Relaxed structures: Ni(001) on S-ended Ti2SC(0001) (211 MAX structure)

The metal film is strained to fit the substrate, and the learned potential PET-MAD placed it. DFT then relaxed the substrate's upper half and the film's two nearest planes, with the rest of the film rigid.

The strained film alone (60 Ni atoms), relaxed in r2SCAN+rVV10:
60
Lattice="4.7932 -2.7673 0 7.9886 13.8367 0 0 0 27.5527" pbc="T T F"
Ni 3.95 -1.36 17.175
Ni 6.507 0.854 17.175
Ni 4.057 1.039 17.175
Ni 1.607 1.223 17.175
Ni 6.613 3.252 17.175
Ni 4.163 3.437 17.175
Ni 9.17 5.466 17.175
Ni 6.72 5.651 17.175
Ni 4.27 5.835 17.175
Ni 9.276 7.865 17.175
Ni 6.826 8.049 17.175
Ni 11.832 10.079 17.175
Ni 9.383 10.263 17.175
Ni 6.933 10.447 17.175
Ni 9.489 12.661 17.175
Ni 5.229 -0.253 18.87
Ni 2.779 -0.068 18.87
Ni 0.329 0.116 18.87
Ni 5.335 2.146 18.87
Ni 2.885 2.33 18.87
Ni 7.891 4.359 18.87
Ni 5.442 4.544 18.87
Ni 2.992 4.728 18.87
Ni 7.998 6.758 18.87
Ni 5.548 6.942 18.87
Ni 10.554 8.972 18.87
Ni 8.104 9.156 18.87
Ni 5.655 9.341 18.87
Ni 10.661 11.37 18.87
Ni 8.211 11.554 18.87
Ni 3.95 -1.361 20.654
Ni 6.506 0.853 20.654
Ni 4.056 1.038 20.654
Ni 1.607 1.222 20.654
Ni 6.613 3.252 20.654
Ni 4.163 3.436 20.654
Ni 9.169 5.465 20.654
Ni 6.719 5.65 20.654
Ni 4.269 5.835 20.654
Ni 9.276 7.864 20.654
Ni 6.826 8.048 20.654
Ni 11.832 10.078 20.654
Ni 9.382 10.262 20.654
Ni 6.932 10.447 20.654
Ni 9.489 12.661 20.654
Ni 5.228 -0.254 22.388
Ni 2.778 -0.069 22.388
Ni 0.328 0.115 22.388
Ni 5.335 2.145 22.388
Ni 2.885 2.329 22.388
Ni 7.891 4.359 22.388
Ni 5.441 4.543 22.388
Ni 2.991 4.728 22.388
Ni 7.997 6.757 22.388
Ni 5.548 6.941 22.388
Ni 10.554 8.971 22.388
Ni 8.104 9.155 22.388
Ni 5.654 9.34 22.388
Ni 10.66 11.369 22.388
Ni 8.21 11.554 22.388

The substrate's slab alone (20 C, 20 S and 40 Ti atoms), relaxed in r2SCAN+rVV10:
80
Lattice="4.7932 -2.7673 0 7.9886 13.8367 0 0 0 27.5527" pbc="T T F"
Ti 3.195 -1.845 5.5
Ti 1.597 0.923 5.5
Ti 4.793 0.923 5.5
Ti 3.195 3.69 5.5
Ti 6.39 3.69 5.5
Ti 4.793 6.457 5.5
Ti 7.988 6.458 5.5
Ti 6.39 9.225 5.5
Ti 9.586 9.225 5.5
Ti 7.988 11.992 5.5
C 0 0 6.503
C 3.195 0 6.503
C 1.598 2.768 6.503
C 4.793 2.768 6.503
C 3.195 5.535 6.503
C 6.391 5.535 6.503
C 4.793 8.302 6.503
C 7.989 8.302 6.503
C 6.391 11.07 6.503
C 9.586 11.07 6.503
Ti 1.598 -0.922 7.686
Ti 4.793 -0.922 7.686
Ti 3.196 1.845 7.686
Ti 6.391 1.845 7.686
Ti 4.793 4.612 7.686
Ti 7.989 4.612 7.686
Ti 6.391 7.38 7.686
Ti 9.586 7.38 7.686
Ti 7.989 10.147 7.686
Ti 11.184 10.147 7.686
S 3.195 -1.845 9.363
S 1.598 0.922 9.363
S 4.793 0.922 9.363
S 3.196 3.69 9.363
S 6.391 3.69 9.363
S 4.793 6.457 9.363
S 7.989 6.457 9.363
S 6.391 9.224 9.363
S 9.586 9.224 9.363
S 7.989 11.992 9.363
Ti 1.598 -0.922 11.067
Ti 4.793 -0.922 11.067
Ti 3.195 1.845 11.067
Ti 6.391 1.845 11.067
Ti 4.793 4.612 11.067
Ti 7.989 4.612 11.067
Ti 6.391 7.379 11.067
Ti 9.586 7.379 11.067
Ti 7.989 10.147 11.067
Ti 11.184 10.147 11.067
C 0 0 12.155
C 3.195 0 12.155
C 1.597 2.768 12.155
C 4.793 2.767 12.155
C 3.195 5.535 12.155
C 6.391 5.535 12.155
C 4.793 8.302 12.155
C 7.988 8.302 12.155
C 6.39 11.069 12.155
C 9.586 11.069 12.155
Ti 3.196 -1.845 13.413
Ti 1.598 0.923 13.413
Ti 4.793 0.923 13.413
Ti 3.195 3.69 13.413
Ti 6.39 3.689 13.412
Ti 4.794 6.457 13.413
Ti 7.989 6.457 13.413
Ti 6.391 9.224 13.413
Ti 9.586 9.225 13.413
Ti 7.988 11.992 13.412
S 1.597 -0.922 14.915
S 4.792 -0.923 14.915
S 3.195 1.845 14.914
S 6.39 1.846 14.915
S 4.793 4.613 14.915
S 7.989 4.613 14.917
S 6.39 7.379 14.915
S 9.586 7.379 14.915
S 7.989 10.146 14.914
S 11.184 10.147 14.915
